Relaxed structures from a DFT study of the Mo vacancy at the 1/2⟨111⟩ edge dislocation in Mo (Im-3m)

They can include metastable forms and reference structures, such as a clean host or a free molecule. Learned potentials proposed many of the starting structures, and made any amorphous part.

The defect in the dipole's cell (Mo608), relaxed in PBEsol with the first 428 atoms held:
608
Lattice="39.4671 0 0 0.48 30.9928 -2.5555 0 0 7.6665" pbc="T T T"
Mo 0.737 15.525 -1.279
Mo 19.166 15.548 -1.276
Mo 3.352 15.666 -1.283
Mo 16.553 15.688 -1.271
Mo 5.978 15.79 -1.285
Mo 13.926 15.808 -1.269
Mo 8.623 15.868 -1.281
Mo 11.278 15.875 -1.274
Mo 3.249 20.169 -1.292
Mo 16.651 20.191 -1.264
Mo 5.921 20.255 -1.288
Mo 8.605 20.305 -1.281
Mo 11.294 20.31 -1.274
Mo 13.979 20.27 -1.267
Mo 3.116 24.606 -1.279
Mo 16.776 24.633 -1.279
Mo 5.853 24.684 -1.278
Mo 8.585 24.732 -1.278
Mo 11.314 24.739 -1.277
Mo 14.043 24.704 -1.277
Mo 39.632 28.833 -1.274
Mo 19.711 28.874 -1.284
Mo 2.982 28.958 -1.275
Mo 16.897 29.002 -1.282
Mo 5.782 29.067 -1.276
Mo 8.563 29.141 -1.276
Mo 14.105 29.103 -1.283
Mo 11.332 29.156 -1.281
Mo 7.921 9.15 -0.061
Mo 0.536 0.027 -0.001
Mo 17.433 0.123 -0.001
Mo 3.369 0.162 -0.002
Mo 6.193 0.287 -0.003
Mo 14.602 0.259 -0.001
Mo 8.998 0.365 -0.001
Mo 11.792 0.355 -0.001
Mo 26 4.092 0.002
Mo 28.751 4.053 -0.001
Mo 31.499 4.063 -0.003
Mo 34.255 4.121 -0.004
Mo 23.237 4.174 0.003
Mo 37.024 4.211 -0.005
Mo 0.342 4.321 -0.009
Mo 20.457 4.281 0.006
Mo 3.151 4.448 -0.015
Mo 17.654 4.41 0.012
Mo 6.005 4.602 -0.018
Mo 14.806 4.567 0.015
Mo 11.882 4.737 0
Mo 8.942 4.756 -0.001
Mo 26.061 8.509 -0.007
Mo 28.769 8.474 -0.003
Mo 31.477 8.481 0.001
Mo 34.185 8.527 0.005
Mo 23.36 8.578 -0.009
Mo 36.887 8.604 0.007
Mo 20.668 8.673 -0.008
Mo 39.581 8.703 0.005
Mo 2.783 8.817 0
Mo 17.996 8.785 -0.003
Mo 15.368 8.926 0.015
Mo 5.402 8.957 -0.021
Mo 10.372 9.237 0.008
Mo 36.768 13.08 0.011
Mo 20.845 13.179 -0.012
Mo 39.395 13.207 0.009
Mo 2.541 13.349 0.006
Mo 18.233 13.32 -0.008
Mo 5.145 13.5 0.004
Mo 15.631 13.474 -0.004
Mo 7.76 13.626 0.002
Mo 13.021 13.609 -0.001
Mo 10.391 13.67 0
Mo 2.426 17.883 -0.013
Mo 18.353 17.864 0.012
Mo 5.066 17.995 -0.012
Mo 15.719 17.981 0.014
Mo 7.724 18.072 -0.007
Mo 10.396 18.096 0.002
Mo 13.065 18.064 0.01
Mo 2.286 22.367 -0.008
Mo 15.813 22.448 0.007
Mo 18.508 22.36 0.006
Mo 4.986 22.452 -0.007
Mo 7.693 22.509 -0.004
Mo 10.401 22.529 0.001
Mo 13.109 22.507 0.004
Mo 2.124 26.756 0.004
Mo 18.688 26.756 -0.007
Mo 4.898 26.854 0.002
Mo 7.657 26.924 0.001
Mo 10.407 26.95 0
Mo 13.156 26.926 -0.003
Mo 15.914 26.857 -0.004
Mo 35.763 30.797 -0.001
Mo 21.696 30.924 -0.001
Mo 38.594 30.931 -0.001
Mo 12.836 9.119 0.058
Mo 4.847 6.682 1.25
Mo 7.726 6.818 1.226
Mo 30.587 1.847 1.276
Mo 25.041 1.926 1.281
Mo 27.819 1.855 1.279
Mo 33.362 1.905 1.274
Mo 22.242 2.038 1.281
Mo 36.157 2.006 1.274
Mo 38.969 2.127 1.272
Mo 19.421 2.17 1.283
Mo 2.33 2.26 1.269
Mo 16.58 2.319 1.285
Mo 5.179 2.408 1.269
Mo 8.033 2.543 1.271
Mo 13.721 2.477 1.281
Mo 10.875 2.571 1.279
Mo 25.12 6.316 1.276
Mo 27.85 6.268 1.276
Mo 30.578 6.262 1.276
Mo 33.309 6.298 1.277
Mo 22.385 6.396 1.278
Mo 36.044 6.367 1.277
Mo 19.643 6.496 1.283
Mo 38.785 6.46 1.275
Mo 2.066 6.567 1.267
Mo 16.886 6.612 1.296
Mo 14.068 6.742 1.31
Mo 11.056 6.852 1.3
Mo 27.882 10.699 1.27
Mo 30.571 10.69 1.277
Mo 33.258 10.725 1.284
Mo 22.534 10.842 1.262
Mo 25.2 10.752 1.264
Mo 35.934 10.801 1.29
Mo 38.594 10.906 1.29
Mo 1.764 11.03 1.288
Mo 19.887 10.957 1.265
Mo 17.268 11.093 1.27
Mo 4.369 11.178 1.281
Mo 14.681 11.264 1.281
Mo 6.945 11.353 1.271
Mo 12.107 11.42 1.286
Mo 9.524 11.462 1.274
Mo 20.036 15.499 1.276
Mo 1.608 15.573 1.275
Mo 17.425 15.642 1.284
Mo 4.225 15.71 1.271
Mo 6.857 15.822 1.271
Mo 14.804 15.772 1.287
Mo 9.509 15.879 1.276
Mo 12.163 15.86 1.284
Mo 1.477 20.097 1.264
Mo 4.138 20.201 1.263
Mo 14.872 20.248 1.29
Mo 17.538 20.157 1.291
Mo 6.814 20.276 1.27
Mo 9.502 20.311 1.276
Mo 12.19 20.302 1.284
Mo 1.288 24.542 1.279
Mo 4.029 24.635 1.277
Mo 17.689 24.604 1.276
Mo 6.765 24.704 1.276
Mo 9.495 24.739 1.278
Mo 12.223 24.732 1.278
Mo 14.953 24.684 1.278
Mo 20.653 28.828 1.27
Mo 1.106 28.876 1.282
Mo 3.917 28.997 1.28
Mo 17.833 28.961 1.272
Mo 6.712 29.097 1.28
Mo 12.255 29.145 1.275
Mo 15.033 29.074 1.272
Mo 9.486 29.154 1.278
Mo 37.95 4.246 2.55
Mo 1.275 4.361 2.545
Mo 4.096 4.495 2.539
Mo 6.971 4.659 2.537
Mo 26.964 8.493 2.55
Mo 21.564 8.639 2.547
Mo 24.26 8.552 2.547
Mo 6.254 9.014 2.521
Mo 8.748 9.203 2.507
Mo 21.718 13.135 2.542
Mo 19.102 13.271 2.546
Mo 0.676 17.796 2.544
Mo 3.303 17.923 2.542
Mo 5.95 18.025 2.544
Mo 3.185 22.398 2.547
Mo 5.887 22.475 2.549
Mo 19.617 26.718 2.547
Mo 1.48 0.072 2.554
Mo 18.378 0.075 2.554
Mo 4.312 0.206 2.554
Mo 15.544 0.216 2.554
Mo 7.13 0.321 2.553
Mo 12.727 0.331 2.556
Mo 9.93 0.373 2.554
Mo 24.16 4.143 2.558
Mo 26.917 4.074 2.557
Mo 29.666 4.051 2.554
Mo 32.417 4.078 2.552
Mo 35.176 4.148 2.552
Mo 21.386 4.243 2.561
Mo 18.592 4.365 2.566
Mo 15.761 4.51 2.57
Mo 12.871 4.684 2.567
Mo 9.923 4.78 2.555
Mo 29.671 8.472 2.554
Mo 32.38 8.492 2.558
Mo 35.087 8.55 2.561
Mo 37.787 8.635 2.562
Mo 1.008 8.739 2.56
Mo 18.882 8.746 2.551
Mo 3.665 8.86 2.552
Mo 16.235 8.876 2.562
Mo 13.665 9.045 2.599
Mo 11.18 9.222 2.593
Mo 37.646 13.12 2.566
Mo 0.801 13.253 2.564
Mo 3.409 13.399 2.561
Mo 16.498 13.422 2.551
Mo 6.015 13.547 2.559
Mo 13.892 13.569 2.553
Mo 8.635 13.652 2.557
Mo 11.269 13.661 2.556
Mo 19.227 17.82 2.566
Mo 16.6 17.945 2.569
Mo 13.952 18.041 2.567
Mo 8.614 18.086 2.55
Mo 11.287 18.092 2.56
Mo 16.712 22.421 2.562
Mo 8.596 22.52 2.553
Mo 11.304 22.526 2.557
Mo 14.012 22.491 2.56
Mo 39.732 26.682 2.562
Mo 3.05 26.791 2.558
Mo 16.837 26.826 2.55
Mo 5.819 26.882 2.557
Mo 8.574 26.938 2.556
Mo 11.323 26.948 2.554
Mo 14.074 26.907 2.552
Mo 36.706 30.841 2.555
Mo 22.642 30.876 2.555
Mo 39.539 30.976 2.555
Mo 28.742 1.844 3.833
Mo 25.969 1.896 3.836
Mo 31.511 1.86 3.83
Mo 34.292 1.935 3.829
Mo 23.177 1.997 3.836
Mo 37.092 2.045 3.829
Mo 20.364 2.124 3.837
Mo 0.443 2.17 3.827
Mo 3.277 2.308 3.824
Mo 17.53 2.267 3.84
Mo 14.674 2.425 3.839
Mo 6.132 2.458 3.825
Mo 8.98 2.568 3.826
Mo 11.822 2.555 3.837
Mo 26.031 6.296 3.831
Mo 28.759 6.262 3.831
Mo 31.488 6.269 3.831
Mo 34.22 6.318 3.832
Mo 23.297 6.366 3.832
Mo 36.957 6.397 3.832
Mo 0.233 6.494 3.828
Mo 20.558 6.461 3.835
Mo 2.987 6.605 3.816
Mo 17.809 6.572 3.845
Mo 5.788 6.724 3.801
Mo 8.73 6.847 3.791
Mo 26.093 10.73 3.821
Mo 28.778 10.691 3.827
Mo 31.467 10.697 3.834
Mo 34.152 10.747 3.842
Mo 23.421 10.809 3.817
Mo 36.823 10.834 3.845
Mo 20.767 10.916 3.819
Mo 39.476 10.945 3.845
Mo 18.138 11.045 3.824
Mo 2.636 11.076 3.842
Mo 5.231 11.236 3.833
Mo 15.54 11.203 3.832
Mo 7.805 11.399 3.826
Mo 12.967 11.376 3.841
Mo 10.387 11.468 3.835
Mo 39.334 15.478 3.833
Mo 2.48 15.62 3.828
Mo 18.296 15.595 3.837
Mo 15.679 15.732 3.841
Mo 5.101 15.752 3.825
Mo 7.739 15.848 3.828
Mo 13.045 15.837 3.841
Mo 10.394 15.881 3.835
Mo 2.362 20.134 3.819
Mo 18.423 20.121 3.846
Mo 5.028 20.23 3.821
Mo 15.762 20.221 3.846
Mo 7.709 20.293 3.827
Mo 10.398 20.313 3.834
Mo 13.085 20.288 3.841
Mo 2.202 24.575 3.833
Mo 18.602 24.572 3.83
Mo 4.942 24.661 3.832
Mo 7.675 24.72 3.832
Mo 10.405 24.741 3.833
Mo 13.133 24.72 3.833
Mo 15.864 24.66 3.832
Mo 38.689 28.789 3.839
Mo 2.045 28.918 3.836
Mo 18.771 28.919 3.827
Mo 4.851 29.034 3.835
Mo 15.964 29.04 3.828
Mo 7.638 29.122 3.835
Mo 13.179 29.128 3.829
Mo 10.409 29.159 3.832
Mo 15.018 6.695 3.86
Mo 12.106 6.833 3.881
Mo 19.324 0.027 5.11
Mo 2.425 0.117 5.11
Mo 5.254 0.248 5.109
Mo 16.488 0.17 5.109
Mo 8.065 0.348 5.109
Mo 13.663 0.298 5.111
Mo 10.86 0.369 5.109
Mo 25.081 4.116 5.113
Mo 27.834 4.061 5.111
Mo 30.582 4.054 5.108
Mo 33.335 4.097 5.107
Mo 22.313 4.207 5.115
Mo 36.099 4.179 5.106
Mo 19.526 4.322 5.119
Mo 38.878 4.283 5.103
Mo 2.211 4.403 5.099
Mo 5.047 4.546 5.093
Mo 16.71 4.458 5.126
Mo 13.843 4.626 5.127
Mo 7.948 4.712 5.099
Mo 10.895 4.772 5.108
Mo 25.16 8.528 5.103
Mo 27.866 8.482 5.106
Mo 30.574 8.474 5.11
Mo 33.283 8.508 5.114
Mo 22.462 8.607 5.102
Mo 35.988 8.576 5.117
Mo 19.774 8.708 5.104
Mo 38.685 8.668 5.117
Mo 1.898 8.776 5.114
Mo 17.114 8.829 5.112
Mo 4.54 8.907 5.101
Mo 14.512 8.981 5.139
Mo 7.095 9.082 5.061
Mo 9.574 9.234 5.087
Mo 22.594 13.093 5.096
Mo 19.972 13.224 5.099
Mo 38.521 13.163 5.121
Mo 1.672 13.3 5.119
Mo 4.277 13.45 5.115
Mo 17.365 13.37 5.104
Mo 14.762 13.523 5.107
Mo 6.886 13.59 5.114
Mo 12.146 13.64 5.111
Mo 9.513 13.667 5.112
Mo 1.55 17.84 5.099
Mo 17.478 17.906 5.124
Mo 4.184 17.96 5.098
Mo 14.837 18.013 5.123
Mo 6.836 18.051 5.101
Mo 9.504 18.094 5.109
Mo 12.177 18.081 5.118
Mo 1.388 22.334 5.103
Mo 4.085 22.426 5.103
Mo 17.611 22.392 5.118
Mo 6.79 22.494 5.105
Mo 9.499 22.527 5.11
Mo 12.207 22.519 5.113
Mo 14.913 22.471 5.117
Mo 1.196 26.72 5.116
Mo 3.974 26.824 5.113
Mo 17.761 26.792 5.105
Mo 6.739 26.905 5.112
Mo 9.491 26.947 5.111
Mo 12.239 26.94 5.108
Mo 14.993 26.884 5.107
Mo 23.587 30.829 5.11
Mo 37.65 30.886 5.111
Mo 20.75 30.972 5.11
Mo 12.011 9.179 5.168
Mo 6.746 6.771 6.35
Mo 29.665 1.842 6.388
Mo 26.895 1.872 6.391
Mo 32.435 1.88 6.385
Mo 24.11 1.959 6.391
Mo 35.223 1.969 6.385
Mo 21.304 2.08 6.392
Mo 38.03 2.085 6.383
Mo 1.385 2.214 6.382
Mo 18.477 2.218 6.394
Mo 4.227 2.357 6.38
Mo 15.628 2.372 6.396
Mo 7.084 2.505 6.384
Mo 12.77 2.521 6.391
Mo 9.927 2.575 6.386
Mo 24.209 6.34 6.387
Mo 26.94 6.28 6.386
Mo 29.668 6.26 6.387
Mo 32.398 6.281 6.387
Mo 35.132 6.341 6.387
Mo 21.472 6.427 6.389
Mo 37.871 6.428 6.387
Mo 1.149 6.53 6.381
Mo 18.727 6.533 6.397
Mo 3.913 6.644 6.367
Mo 15.956 6.653 6.412
Mo 13.098 6.794 6.433
Mo 9.837 6.851 6.375
Mo 26.987 10.712 6.378
Mo 29.674 10.688 6.385
Mo 32.363 10.709 6.392
Mo 24.31 10.779 6.374
Mo 35.044 10.772 6.399
Mo 21.649 10.878 6.373
Mo 37.71 10.868 6.401
Mo 0.888 10.987 6.401
Mo 19.011 11 6.377
Mo 3.505 11.125 6.396
Mo 16.403 11.146 6.383
Mo 6.089 11.297 6.385
Mo 13.826 11.325 6.396
Mo 8.665 11.438 6.381
Mo 11.248 11.452 6.396
Mo 29.683 19.52 -1.281
Mo 27.114 19.62 -1.272
Mo 32.253 19.604 -1.289
Mo 24.55 19.804 -1.273
Mo 34.818 19.779 -1.286
Mo 37.418 19.937 -1.291
Mo 21.949 19.962 -1.268
Mo 0.588 20.061 -1.292
Mo 19.312 20.086 -1.265
Mo 31.325 24.145 -1.262
Mo 28.005 24.154 -1.296
Mo 25.084 24.295 -1.299
Mo 34.264 24.271 -1.258
Mo 22.283 24.422 -1.291
Mo 37.071 24.394 -1.265
Mo 19.521 24.537 -1.283
Mo 39.835 24.506 -1.275
Mo 28.262 28.434 -1.284
Mo 31.089 28.424 -1.273
Mo 33.936 28.538 -1.276
Mo 25.412 28.564 -1.282
Mo 22.552 28.727 -1.285
Mo 36.793 28.692 -1.272
Mo 28.786 12.909 -0.006
Mo 31.459 12.917 0.002
Mo 26.12 12.961 -0.013
Mo 34.123 12.978 0.009
Mo 23.473 13.058 -0.014
Mo 28.8 17.335 -0.002
Mo 26.189 17.438 0.001
Mo 31.427 17.364 0.004
Mo 34.046 17.471 -0.007
Mo 23.586 17.591 0.009
Mo 36.652 17.617 -0.01
Mo 20.977 17.735 0.011
Mo 39.264 17.756 -0.012
Mo 28.927 21.773 -0.004
Mo 31.306 21.785 0.023
Mo 26.45 21.945 -0.016
Mo 33.772 21.997 0.03
Mo 23.874 22.128 0.002
Mo 36.374 22.147 0.005
Mo 21.209 22.256 0.004
Mo 39.049 22.265 -0.006
Mo 30.163 26.203 0.005
Mo 27.243 26.287 0
Mo 33.09 26.338 0.012
Mo 24.334 26.478 -0.013
Mo 35.968 26.502 0.011
Mo 21.493 26.628 -0.01
Mo 38.794 26.637 0.008
Mo 30.144 30.624 -0.001
Mo 27.35 30.665 -0.001
Mo 32.941 30.678 0
Mo 24.534 30.779 -0.001
Mo 26.049 24.237 1.249
Mo 27.909 15.14 1.272
Mo 30.562 15.126 1.277
Mo 25.268 15.233 1.271
Mo 33.211 15.19 1.278
Mo 35.842 15.302 1.28
Mo 22.649 15.364 1.273
Mo 38.46 15.436 1.277
Mo 27.992 19.583 1.291
Mo 30.531 19.564 1.287
Mo 33.089 19.679 1.281
Mo 25.43 19.76 1.291
Mo 35.67 19.844 1.27
Mo 22.83 19.922 1.289
Mo 20.196 20.047 1.29
Mo 38.292 19.981 1.266
Mo 29.126 24.038 1.304
Mo 32.323 24.16 1.326
Mo 35.201 24.314 1.303
Mo 23.214 24.376 1.265
Mo 37.994 24.432 1.287
Mo 20.44 24.5 1.272
Mo 29.205 28.418 1.275
Mo 26.365 28.514 1.273
Mo 32.036 28.452 1.281
Mo 34.89 28.59 1.282
Mo 23.504 28.674 1.272
Mo 37.741 28.739 1.283
Mo 27.007 12.938 2.546
Mo 24.353 13.023 2.542
Mo 32.307 17.378 2.547
Mo 34.914 17.519 2.545
Mo 37.521 17.665 2.545
Mo 27.55 21.941 2.503
Mo 24.823 22.088 2.547
Mo 0.48 22.3 2.549
Mo 28.209 26.238 2.547
Mo 25.292 26.419 2.544
Mo 22.433 26.583 2.543
Mo 29.677 12.905 2.552
Mo 32.348 12.933 2.559
Mo 35.005 13.012 2.564
Mo 29.681 17.328 2.552
Mo 27.056 17.39 2.558
Mo 24.452 17.539 2.561
Mo 21.846 17.688 2.564
Mo 31.807 21.927 2.606
Mo 34.538 22.065 2.563
Mo 22.111 22.216 2.557
Mo 37.25 22.189 2.552
Mo 19.416 22.327 2.561
Mo 31.131 26.226 2.561
Mo 34.053 26.393 2.566
Mo 36.915 26.551 2.566
Mo 28.284 30.64 2.554
Mo 31.075 30.632 2.556
Mo 25.476 30.734 2.556
Mo 33.879 30.712 2.555
Mo 28.795 15.128 3.828
Mo 31.449 15.135 3.833
Mo 26.149 15.201 3.827
Mo 34.093 15.22 3.835
Mo 23.522 15.319 3.827
Mo 36.717 15.345 3.834
Mo 20.909 15.456 3.832
Mo 28.838 19.57 3.818
Mo 31.376 19.57 3.816
Mo 26.279 19.698 3.826
Mo 33.937 19.739 3.815
Mo 23.698 19.868 3.838
Mo 36.537 19.898 3.819
Mo 21.075 20.006 3.843
Mo 39.171 20.022 3.818
Mo 30.192 24.037 3.796
Mo 27.021 24.177 3.786
Mo 24.149 24.339 3.808
Mo 36.138 24.349 3.846
Mo 21.36 24.463 3.822
Mo 38.915 24.469 3.837
Mo 30.146 28.415 3.835
Mo 27.314 28.467 3.829
Mo 32.984 28.493 3.837
Mo 24.457 28.619 3.827
Mo 35.843 28.642 3.837
Mo 21.604 28.776 3.826
Mo 33.294 24.215 3.863
Mo 27.895 12.921 5.103
Mo 30.568 12.907 5.11
Mo 25.234 12.987 5.097
Mo 33.236 12.954 5.118
Mo 35.887 13.046 5.121
Mo 30.561 17.331 5.107
Mo 27.934 17.373 5.101
Mo 33.175 17.422 5.105
Mo 25.319 17.488 5.114
Mo 22.715 17.639 5.118
Mo 35.78 17.57 5.098
Mo 38.391 17.712 5.098
Mo 20.105 17.78 5.121
Mo 28.068 21.799 5.082
Mo 30.45 21.771 5.1
Mo 32.925 21.919 5.129
Mo 25.596 22.021 5.083
Mo 35.491 22.103 5.108
Mo 22.989 22.173 5.104
Mo 38.154 22.229 5.105
Mo 20.313 22.292 5.115
Mo 29.18 26.206 5.104
Mo 32.101 26.27 5.108
Mo 26.254 26.36 5.098
Mo 35.013 26.449 5.123
Mo 23.379 26.533 5.098
Mo 37.856 26.594 5.119
Mo 20.555 26.673 5.101
Mo 29.215 30.627 5.111
Mo 26.415 30.696 5.11
Mo 32.007 30.652 5.11
Mo 34.819 30.752 5.111
Mo 29.679 15.125 6.385
Mo 27.026 15.163 6.382
Mo 32.333 15.155 6.39
Mo 24.393 15.273 6.382
Mo 34.969 15.258 6.391
Mo 21.779 15.409 6.386
Mo 37.588 15.39 6.389
